Relaxed structures from a DFT study of Ru(acac)(CO) adsorbed on Ru(10-15)

They can include metastable forms and reference structures, such as a clean host or a free molecule. Learned potentials proposed many of the starting structures, and made any amorphous part.

A slab (C6H7O3Ru101), relaxed in rev-vdW-DF2 with the first 50 atoms held:
117
Lattice="14.2115 0 0 -6.4626 11.9131 0 0 0 25" pbc="T T F"
Ru 7.378 0.919 6
Ru 6.086 3.301 6
Ru 4.793 5.684 6
Ru 3.501 8.067 6
Ru 2.208 10.449 6
Ru 0.273 0.148 6.134
Ru -1.02 2.53 6.134
Ru -2.312 4.913 6.134
Ru -3.605 7.296 6.134
Ru -4.897 9.678 6.134
Ru 4.793 1.058 6.803
Ru 3.501 3.441 6.803
Ru 2.208 5.824 6.803
Ru 0.916 8.206 6.803
Ru -0.377 10.589 6.803
Ru 11.899 0.287 6.937
Ru 10.607 2.67 6.937
Ru 9.314 5.053 6.937
Ru 8.022 7.435 6.937
Ru 6.729 9.818 6.937
Ru 2.208 1.198 7.607
Ru 0.916 3.581 7.607
Ru -0.377 5.963 7.607
Ru -1.669 8.346 7.607
Ru -2.962 10.729 7.607
Ru 9.314 0.427 7.741
Ru 8.022 2.81 7.741
Ru 6.729 5.192 7.741
Ru 5.437 7.575 7.741
Ru 4.144 9.957 7.741
Ru -0.377 1.338 8.411
Ru -1.669 3.72 8.411
Ru -2.962 6.103 8.411
Ru -4.254 8.485 8.411
Ru -5.547 10.868 8.411
Ru 6.729 0.567 8.544
Ru 5.437 2.949 8.544
Ru 4.144 5.332 8.544
Ru 2.852 7.714 8.544
Ru 1.559 10.097 8.544
Ru 11.25 1.477 9.214
Ru 9.957 3.86 9.214
Ru 8.665 6.242 9.214
Ru 7.372 8.625 9.214
Ru 6.08 11.008 9.214
Ru 4.144 0.706 9.348
Ru 2.852 3.089 9.348
Ru 1.559 5.471 9.348
Ru 0.267 7.854 9.348
Ru -1.026 10.237 9.348
Ru 8.665 1.623 10.019
Ru 7.38 4.006 10.008
Ru 6.09 6.381 10.005
Ru 4.795 8.764 10.018
Ru 3.498 11.152 10.045
Ru 1.567 0.847 10.12
Ru 0.275 3.233 10.119
Ru -1.013 5.619 10.115
Ru -2.308 7.998 10.116
Ru -3.596 10.383 10.12
Ru 6.078 1.756 10.797
Ru 4.786 4.134 10.791
Ru 3.488 6.52 10.792
Ru 2.201 8.906 10.806
Ru 0.912 11.292 10.777
Ru 13.179 0.984 10.938
Ru 11.887 3.361 10.935
Ru 10.589 5.738 10.94
Ru 9.293 8.129 10.938
Ru 8.005 10.511 10.926
Ru -0.401 9.041 11.626
Ru 10.562 1.202 11.737
Ru 3.47 1.877 11.651
Ru 9.288 3.501 11.739
Ru 2.178 4.269 11.651
Ru 8.004 5.881 11.742
Ru 0.883 6.659 11.658
Ru 6.706 8.257 11.737
Ru 5.464 10.585 11.746
Ru -1.689 11.414 11.651
Ru 0.884 2.025 12.331
Ru -0.402 4.433 12.335
Ru -1.716 6.777 12.333
Ru -3.018 9.166 12.335
Ru -4.274 11.548 12.338
Ru 7.935 1.245 12.479
Ru 6.679 3.625 12.47
Ru 5.389 6.001 12.467
Ru 4.129 8.337 12.463
Ru 2.747 10.759 12.591
Ru 12.58 2.189 13.137
Ru 11.313 4.58 13.09
Ru 9.997 6.968 13.086
Ru 8.711 9.365 13.088
Ru 7.395 11.743 13.142
Ru 5.461 1.464 13.233
Ru 4.191 3.807 13.226
Ru 2.909 6.148 13.227
Ru 1.586 8.475 13.34
Ru 0.225 10.941 13.283
Ru 4.835 11.872 13.784
O 3.276 10.819 14.732
C 12.791 0.686 14.882
H 5.357 9.197 15.108
H -1.316 8.617 15.204
C 0.72 9.321 15.242
O 0.394 10.633 15.211
C 3.273 9.643 15.324
C 2.09 8.888 15.487
H -0.13 7.351 15.631
C -0.382 8.415 15.747
C 4.575 9.179 15.889
O 13.218 0.955 15.96
H 2.211 7.953 16.038
H 4.508 8.174 16.319
H 4.891 9.893 16.67
H -0.552 8.625 16.818

A slab (C6H7O3Ru101), relaxed in rev-vdW-DF2 with the first 50 atoms held:
117
Lattice="14.2115 0 0 -6.4626 11.9131 0 0 0 25" pbc="T T F"
Ru 7.378 0.919 6
Ru 6.086 3.301 6
Ru 4.793 5.684 6
Ru 3.501 8.067 6
Ru 2.208 10.449 6
Ru 0.273 0.148 6.134
Ru -1.02 2.53 6.134
Ru -2.312 4.913 6.134
Ru -3.605 7.296 6.134
Ru -4.897 9.678 6.134
Ru 4.793 1.058 6.803
Ru 3.501 3.441 6.803
Ru 2.208 5.824 6.803
Ru 0.916 8.206 6.803
Ru -0.377 10.589 6.803
Ru 11.899 0.287 6.937
Ru 10.607 2.67 6.937
Ru 9.314 5.053 6.937
Ru 8.022 7.435 6.937
Ru 6.729 9.818 6.937
Ru 2.208 1.198 7.607
Ru 0.916 3.581 7.607
Ru -0.377 5.963 7.607
Ru -1.669 8.346 7.607
Ru -2.962 10.729 7.607
Ru 9.314 0.427 7.741
Ru 8.022 2.81 7.741
Ru 6.729 5.192 7.741
Ru 5.437 7.575 7.741
Ru 4.144 9.957 7.741
Ru -0.377 1.338 8.411
Ru -1.669 3.72 8.411
Ru -2.962 6.103 8.411
Ru -4.254 8.485 8.411
Ru -5.547 10.868 8.411
Ru 6.729 0.567 8.544
Ru 5.437 2.949 8.544
Ru 4.144 5.332 8.544
Ru 2.852 7.714 8.544
Ru 1.559 10.097 8.544
Ru 11.25 1.477 9.214
Ru 9.957 3.86 9.214
Ru 8.665 6.242 9.214
Ru 7.372 8.625 9.214
Ru 6.08 11.008 9.214
Ru 4.144 0.706 9.348
Ru 2.852 3.089 9.348
Ru 1.559 5.471 9.348
Ru 0.267 7.854 9.348
Ru -1.026 10.237 9.348
Ru 8.669 1.614 10.018
Ru 7.376 4.001 10.045
Ru 6.083 6.39 10.019
Ru 4.791 8.774 10.006
Ru 3.504 11.151 10.009
Ru 1.569 0.851 10.116
Ru 0.281 3.233 10.116
Ru -1.017 5.613 10.12
Ru -2.311 7.998 10.12
Ru -3.597 10.384 10.119
Ru 6.085 1.758 10.778
Ru 4.785 4.139 10.806
Ru 3.487 6.52 10.792
Ru 2.197 8.908 10.791
Ru 0.907 11.289 10.797
Ru 13.169 0.983 10.94
Ru 11.885 3.366 10.934
Ru 10.596 5.747 10.938
Ru 9.298 8.126 10.927
Ru 8.003 10.506 10.938
Ru 3.481 1.884 11.626
Ru 0.888 6.647 11.649
Ru 10.584 1.112 11.738
Ru 9.351 3.433 11.739
Ru 2.185 4.26 11.657
Ru 7.976 5.957 11.744
Ru 6.701 8.268 11.737
Ru -0.413 9.036 11.653
Ru 5.417 10.649 11.743
Ru -1.695 11.423 11.651
Ru 0.865 2.019 12.333
Ru -0.384 4.4 12.336
Ru -1.701 6.79 12.331
Ru -2.995 9.186 12.337
Ru -4.305 11.538 12.335
Ru 7.955 1.211 12.479
Ru 5.359 6.066 12.464
Ru 4.089 8.397 12.467
Ru 2.801 10.774 12.469
Ru 6.638 3.586 12.591
Ru 12.592 2.222 13.09
Ru 11.278 4.587 13.137
Ru 9.998 6.943 13.142
Ru 8.721 9.345 13.088
Ru 7.413 11.732 13.087
Ru 2.863 6.234 13.228
Ru 1.599 8.584 13.225
Ru 0.328 10.927 13.233
Ru 5.416 1.37 13.282
Ru 4.091 3.854 13.339
Ru 8.71 4.729 13.785
O 6.976 3.996 14.729
C 10.139 5.582 14.88
H 6.748 6.626 15.098
H 2.635 1.336 15.202
O 5.256 1.678 15.212
C 4.332 2.663 15.243
C 5.985 4.635 15.318
C 4.711 4.049 15.486
H 2.215 3.02 15.627
C 2.971 2.23 15.745
C 6.304 5.982 15.879
H 3.992 4.661 16.035
O 10.597 5.791 15.959
H 5.422 6.476 16.303
H 7.07 5.86 16.664
H 3.053 1.974 16.816

A slab (C6H7O3Ru101), relaxed in rev-vdW-DF2 with the first 50 atoms held:
117
Lattice="14.2115 0 0 -6.4626 11.9131 0 0 0 25" pbc="T T F"
Ru 7.378 0.919 6
Ru 6.086 3.301 6
Ru 4.793 5.684 6
Ru 3.501 8.067 6
Ru 2.208 10.449 6
Ru 0.273 0.148 6.134
Ru -1.02 2.53 6.134
Ru -2.312 4.913 6.134
Ru -3.605 7.296 6.134
Ru -4.897 9.678 6.134
Ru 4.793 1.058 6.803
Ru 3.501 3.441 6.803
Ru 2.208 5.824 6.803
Ru 0.916 8.206 6.803
Ru -0.377 10.589 6.803
Ru 11.899 0.287 6.937
Ru 10.607 2.67 6.937
Ru 9.314 5.053 6.937
Ru 8.022 7.435 6.937
Ru 6.729 9.818 6.937
Ru 2.208 1.198 7.607
Ru 0.916 3.581 7.607
Ru -0.377 5.963 7.607
Ru -1.669 8.346 7.607
Ru -2.962 10.729 7.607
Ru 9.314 0.427 7.741
Ru 8.022 2.81 7.741
Ru 6.729 5.192 7.741
Ru 5.437 7.575 7.741
Ru 4.144 9.957 7.741
Ru -0.377 1.338 8.411
Ru -1.669 3.72 8.411
Ru -2.962 6.103 8.411
Ru -4.254 8.485 8.411
Ru -5.547 10.868 8.411
Ru 6.729 0.567 8.544
Ru 5.437 2.949 8.544
Ru 4.144 5.332 8.544
Ru 2.852 7.714 8.544
Ru 1.559 10.097 8.544
Ru 11.25 1.477 9.214
Ru 9.957 3.86 9.214
Ru 8.665 6.242 9.214
Ru 7.372 8.625 9.214
Ru 6.08 11.008 9.214
Ru 4.144 0.706 9.348
Ru 2.852 3.089 9.348
Ru 1.559 5.471 9.348
Ru 0.267 7.854 9.348
Ru -1.026 10.237 9.348
Ru 8.669 1.615 10.008
Ru 7.366 4.002 9.993
Ru 6.081 6.386 10.014
Ru 4.796 8.772 10.013
Ru 3.507 11.15 10.011
Ru 1.57 0.847 10.116
Ru 0.28 3.233 10.117
Ru -1.019 5.614 10.126
Ru -2.311 7.989 10.122
Ru -3.6 10.387 10.113
Ru 6.078 1.76 10.799
Ru 4.789 4.137 10.802
Ru 3.49 6.526 10.805
Ru 2.204 8.903 10.796
Ru 0.91 11.281 10.803
Ru 13.168 0.981 10.941
Ru 10.605 5.738 10.939
Ru 9.305 8.142 10.942
Ru 11.888 3.369 10.958
Ru 7.998 10.503 10.953
Ru 3.475 1.888 11.639
Ru 0.887 6.649 11.649
Ru 10.585 1.116 11.733
Ru 9.341 3.437 11.711
Ru 2.182 4.266 11.658
Ru 7.96 5.956 11.737
Ru 6.713 8.268 11.722
Ru -0.409 9.027 11.651
Ru 5.415 10.643 11.746
Ru -1.694 11.425 11.655
Ru 0.874 2.013 12.33
Ru -0.383 4.397 12.336
Ru -1.679 6.764 12.326
Ru -2.966 9.223 12.305
Ru -4.307 11.551 12.329
Ru 7.973 1.206 12.477
Ru 5.353 6.019 12.484
Ru 4.095 8.388 12.475
Ru 2.801 10.77 12.473
Ru 6.672 3.615 12.604
Ru 12.612 2.201 13.101
Ru 9.982 6.963 13.106
Ru 7.397 11.761 13.095
Ru 5.46 1.377 13.245
Ru 4.139 3.821 13.245
Ru 11.241 4.553 13.167
Ru 2.879 6.204 13.242
Ru 1.599 8.579 13.235
Ru 8.762 9.362 13.158
Ru 0.313 10.942 13.239
Ru 8.718 4.657 13.766
C 7.141 3.651 14.589
C -3.6 7.25 15.173
C -3.99 8.638 15.24
O 8.984 9.049 15.191
H -1.938 9.375 15.226
O 10.23 4.878 15.257
H -2.53 7.048 15.287
H -3.203 10.652 15.275
C 9.724 6.125 15.394
C -2.931 9.645 15.614
O 6.748 3.307 15.658
H 7.888 7.098 16.005
C 8.54 6.277 16.325
H 7.968 5.347 16.407
H -2.87 9.652 16.718
H 8.927 6.528 17.329
